Relaxed structures: P63/mmc InGaO3(10-12) on F-43m GaN(110)

1 cell of InGaO3(10-12) on 3 of GaN(110), with [1-210] along [1-10]; the film is strained by +1.2% and −4.3% in the plane and +1.7% along its normal. The learned potential PET-MAD placed the film on the substrate, for up to three pairs of terminations. DFT then relaxed up to 6 Å on each side of the interface, with the rest of the substrate held and the rest of the film rigid, and the same atoms of each slab alone.

The strained slab of P63/mmc InGaO3(10-12) alone (14 Ga, 14 In and 42 O atoms), relaxed in r2SCAN+rVV10:
70
Lattice="3.1795 0 0 0 13.4896 0 0 0 32" pbc="T T F"
O 3.019 6.853 6.791
O 3.02 2.736 6.946
O 1.43 11.423 7.594
Ga 1.43 2.481 7.695
In 1.43 6.381 7.877
In 3.02 12.7 8.233
O 1.43 0.673 8.41
Ga 1.43 9.951 8.722
O 1.43 3.509 9.327
O 1.43 8.221 9.292
O 3.019 5.802 9.438
O 3.019 10.506 9.55
Ga 3.02 4.035 10.198
O 3.02 12.946 10.393
In 1.43 0.881 10.718
In 3.019 7.516 10.686
O 3.02 2.247 11.135
Ga 3.019 11.182 11.298
O 3.02 4.825 11.98
O 3.019 9.365 11.979
O 1.43 7.062 12.069
O 1.43 11.597 12.153
O 1.43 0.716 12.934
Ga 1.43 5.261 12.901
In 3.021 2.102 13.359
In 1.429 8.848 13.358
O 1.431 3.49 13.784
Ga 1.43 12.437 13.815
O 1.43 6.08 14.623
O 1.429 10.637 14.627
O 3.019 8.318 14.729
O 3.019 12.877 14.731
Ga 3.02 6.517 15.541
O 3.02 1.972 15.573
In 1.431 3.358 15.998
In 3.019 10.104 15.997
O 3.021 4.746 16.423
Ga 3.019 0.203 16.454
O 3.02 7.336 17.262
O 3.018 11.893 17.267
O 1.429 0.643 17.37
O 1.429 9.573 17.369
O 1.43 3.228 18.212
Ga 1.43 7.773 18.18
In 3.021 4.614 18.637
In 1.429 11.36 18.637
Ga 1.43 1.459 19.093
O 1.431 6.002 19.062
O 1.429 8.614 19.843
O 1.428 13.144 19.935
O 3.019 1.893 20.02
O 3.019 10.846 20.023
Ga 3.018 9.03 20.697
O 3.019 4.481 20.857
In 1.43 5.841 21.273
In 3.018 12.698 21.309
O 3.02 7.261 21.594
Ga 3.019 2.693 21.788
O 3.017 9.685 22.459
O 3.018 0.918 22.572
O 1.429 3.215 22.66
O 1.427 11.993 22.715
Ga 1.428 10.262 23.278
O 1.428 6.057 23.584
In 3.018 7.517 23.751
In 1.428 0.381 24.112
Ga 1.428 4.235 24.294
O 1.429 8.793 24.421
O 3.018 3.981 25.046
O 3.017 13.415 25.216
